Relaxed structures: ZrSe3 on ZrNCl

In the stack, the two sheets are strained by up to about 3% to share a cell.

The stack (Cl22N22Se36Zr34), relaxed in r2SCAN+rVV10:
114
Lattice="9.4183 0 0 0.4943 13.1174 0 0 0 29.9176" pbc="T T F"
Cl 4.038 0.798 6.998
Cl 0.656 1.985 6.996
Cl 6.694 3.182 6.995
Cl 3.313 4.374 6.995
Cl 9.355 5.564 6.997
Cl 5.976 6.757 6.996
Cl 2.593 7.951 6.997
Cl 8.632 9.142 6.995
Cl 5.249 10.335 6.998
Cl 1.871 11.53 6.998
Cl 7.909 12.72 6.997
Zr 0.001 -0.001 8.8
Zr 6.041 1.193 8.801
Zr 2.662 2.387 8.801
Zr 8.698 3.577 8.801
Zr 5.32 4.773 8.802
Zr 1.938 5.964 8.8
Zr 7.979 7.155 8.802
Zr 4.598 8.346 8.804
Zr 1.216 9.54 8.803
Zr 7.254 10.73 8.803
Zr 3.876 11.924 8.802
N 2.03 0.398 9.257
N 8.069 1.591 9.257
N 4.691 2.786 9.257
N 1.309 3.977 9.257
N 7.349 5.17 9.259
N 3.968 6.361 9.26
N 0.588 7.554 9.26
N 6.626 8.744 9.261
N 3.245 9.937 9.26
N 9.282 11.129 9.259
N 5.904 12.323 9.258
N 6.021 1.192 10.97
N 2.642 2.385 10.971
N 8.68 3.577 10.973
N 5.302 4.773 10.975
N 1.921 5.963 10.975
N 7.96 7.155 10.979
N 4.579 8.346 10.98
N 1.197 9.538 10.978
N 7.235 10.729 10.976
N 3.855 11.922 10.974
N 9.893 13.114 10.97
Zr 2.01 0.398 11.426
Zr 8.049 1.59 11.429
Zr 4.672 2.785 11.428
Zr 1.291 3.975 11.428
Zr 7.33 5.168 11.434
Zr 3.949 6.36 11.434
Zr 0.57 7.553 11.436
Zr 6.608 8.744 11.439
Zr 3.227 9.937 11.433
Zr 9.264 11.13 11.432
Zr 5.885 12.323 11.428
Cl 4.017 0.803 13.221
Cl 0.636 1.981 13.223
Cl 6.677 3.178 13.235
Cl 3.303 4.368 13.233
Cl 9.339 5.555 13.24
Cl 5.959 6.755 13.249
Cl 2.575 7.949 13.248
Cl 5.228 10.343 13.246
Cl 1.842 11.533 13.234
Cl 7.882 12.725 13.229
Cl 8.609 9.143 13.251
Se 8.465 0.084 16.699
Se 4.017 0.36 16.712
Se 5.392 2.266 16.686
Se 0.966 2.554 16.703
Se 2.335 4.465 16.712
Se 7.329 4.745 16.669
Se 8.702 6.652 16.704
Se 4.265 6.926 16.672
Se 5.65 8.824 16.693
Se 1.212 9.118 16.669
Se 2.604 11.012 16.714
Se 7.574 11.301 16.673
Zr 6.238 0.221 18.324
Zr 3.178 2.41 18.333
Zr 9.536 4.594 18.33
Zr 6.478 6.777 18.321
Zr 3.424 8.959 18.324
Zr 9.787 11.147 18.324
Se 1.522 0.219 19.282
Se 7.883 2.406 19.279
Se 4.829 4.591 19.279
Se 1.77 6.778 19.281
Se 8.13 8.965 19.279
Se 5.076 11.149 19.28
Se 4.705 1.309 20.314
Se 1.644 3.496 20.316
Se 8.005 5.683 20.311
Se 4.951 7.868 20.311
Se 1.892 10.053 20.312
Se 8.254 12.239 20.31
Zr 9.41 1.309 21.267
Zr 6.354 3.496 21.268
Zr 3.299 5.684 21.267
Zr 9.657 7.868 21.267
Zr 6.602 10.055 21.268
Zr 3.546 12.242 21.267
Se 2.206 1.16 22.912
Se 7.187 1.444 22.894
Se 8.567 3.346 22.914
Se 4.13 3.633 22.893
Se 5.512 5.533 22.911
Se 1.074 5.817 22.893
Se 2.453 7.719 22.912
Se 7.435 8.003 22.894
Se 8.814 9.904 22.913
Se 4.377 10.191 22.893
Se 5.759 12.091 22.911
Se 1.321 12.376 22.892
